Relaxed crystal structures

Mn2TaSe6 (R-3), relaxed in r2SCAN+rVV10:
{"group": "R-3", "cell": {"a": 6.187, "c": 17.966}, "sites": [["Ta", "3a", 0, 0, 0], ["Mn", "6c", 0, 0, 0.3335], ["Se", "18f", 0.3383, 0.0017, 0.0831]]}

Mn2NbS6 (R-3), relaxed in r2SCAN+rVV10:
{"group": "R-3", "cell": {"a": 5.749, "c": 17.523}, "sites": [["Nb", "3a", 0, 0, 0], ["Mn", "6c", 0, 0, 0.3337], ["S", "18f", 0.351, 0.001, 0.0803]]}
